Relaxed surfaces of GaCu3 (I4/mmm)

Miller indices refer to the conventional cell with roughly a = 3.6 Å, c = 7.4 Å. A slab's termination, or an adsorbate's site, needn't be the most stable one. Unless it was free, the lattice is the bulk crystal's, which may come from another functional.

A (100) slab (15 Cu and 5 Ga atoms), relaxed in r2SCAN:
20
Lattice="3.6555 0 0 0 7.2665 0 0 0 21.451" pbc="T T F"
Ga 0 0 7.077
Cu 1.828 1.751 7.174
Cu 0 3.633 7.166
Cu 1.828 5.516 7.174
Cu 0 1.81 8.926
Ga 1.828 3.633 8.856
Cu 0 5.457 8.926
Cu 1.828 0 8.983
Ga 0 0 10.725
Cu 1.828 1.857 10.725
Cu 0 3.633 10.725
Cu 1.828 5.41 10.725
Cu 1.828 0 12.468
Cu 0 1.81 12.525
Cu 0 5.457 12.525
Ga 1.828 3.633 12.595
Cu 1.828 1.751 14.277
Cu 0 3.633 14.285
Cu 1.828 5.516 14.277
Ga 0 0 14.374

A (100) slab with S added as an adsorbate (30 Cu, 10 Ga and 1 S atoms), relaxed in r2SCAN with the first 24 atoms held:
41
Lattice="-7.311 0 0 -3.6555 -7.2665 0 0 0 21.451" pbc="T T F"
Ga -3.655 0 5.827
Ga 0 0 5.827
Cu -9.139 -5.516 5.924
Cu -5.483 -5.516 5.924
Cu -7.311 -3.633 5.916
Cu -3.655 -3.633 5.916
Cu -5.483 -1.751 5.924
Cu -1.828 -1.751 5.924
Ga -5.483 -3.633 7.606
Ga -1.828 -3.633 7.606
Cu -7.311 -5.457 7.676
Cu -3.655 -5.457 7.676
Cu -7.311 -1.81 7.676
Cu -3.655 -1.81 7.676
Cu -5.483 0 7.733
Cu -1.828 0 7.733
Cu -9.139 -5.41 9.475
Cu -5.483 -5.41 9.475
Cu -7.311 -3.633 9.475
Cu -3.655 -3.633 9.475
Cu -5.483 -1.857 9.475
Cu -1.828 -1.857 9.475
Ga -3.655 0 9.475
Ga 0 0 9.475
Cu -9.139 -7.231 11.257
Cu -7.318 -5.425 11.284
Cu -3.649 -5.425 11.284
Ga -1.828 -3.633 11.27
Cu -7.318 -1.842 11.284
Cu -3.649 -1.842 11.284
Cu -1.828 -0.036 11.257
Ga -5.483 -3.633 11.417
Cu -5.483 -5.541 13.02
Cu -5.483 -1.726 13.02
Cu -9.139 -5.505 13.118
Cu -1.828 -1.761 13.118
Ga -3.655 0 13.093
Ga 0 0 13.093
Cu -7.269 -3.633 13.177
Cu -3.698 -3.633 13.177
S -1.828 -3.633 14.484

A (100) slab with S added as an adsorbate (30 Cu, 10 Ga and 1 S atoms), relaxed in r2SCAN with the first 24 atoms held:
41
Lattice="-7.311 0 0 -3.6555 -7.2665 0 0 0 21.451" pbc="T T F"
Ga -3.655 0 5.827
Ga 0 0 5.827
Cu -9.139 -5.516 5.924
Cu -5.483 -5.516 5.924
Cu -7.311 -3.633 5.916
Cu -3.655 -3.633 5.916
Cu -5.483 -1.751 5.924
Cu -1.828 -1.751 5.924
Ga -5.483 -3.633 7.606
Ga -1.828 -3.633 7.606
Cu -7.311 -5.457 7.676
Cu -3.655 -5.457 7.676
Cu -7.311 -1.81 7.676
Cu -3.655 -1.81 7.676
Cu -5.483 0 7.733
Cu -1.828 0 7.733
Cu -9.139 -5.41 9.475
Cu -5.483 -5.41 9.475
Cu -7.311 -3.633 9.475
Cu -3.655 -3.633 9.475
Cu -5.483 -1.857 9.475
Cu -1.828 -1.857 9.475
Ga -3.655 0 9.475
Ga 0 0 9.475
Cu -9.153 -7.241 11.272
Cu -5.469 -7.241 11.272
Cu -3.656 -5.464 11.252
Ga -5.476 -3.638 11.337
Ga -1.835 -3.638 11.337
Cu -7.311 -1.811 11.266
Cu -3.656 -1.84 11.292
Cu -7.311 -5.447 11.355
Cu -5.449 -1.777 13.024
Cu -1.862 -1.778 13.023
Cu -9.104 -5.46 13.133
Cu -5.519 -5.46 13.133
Cu -7.311 -3.578 13.052
Ga -3.656 -0.007 13.143
Cu -3.656 -3.617 13.156
Ga -7.311 -0.142 13.192
S -3.656 -5.45 14.535
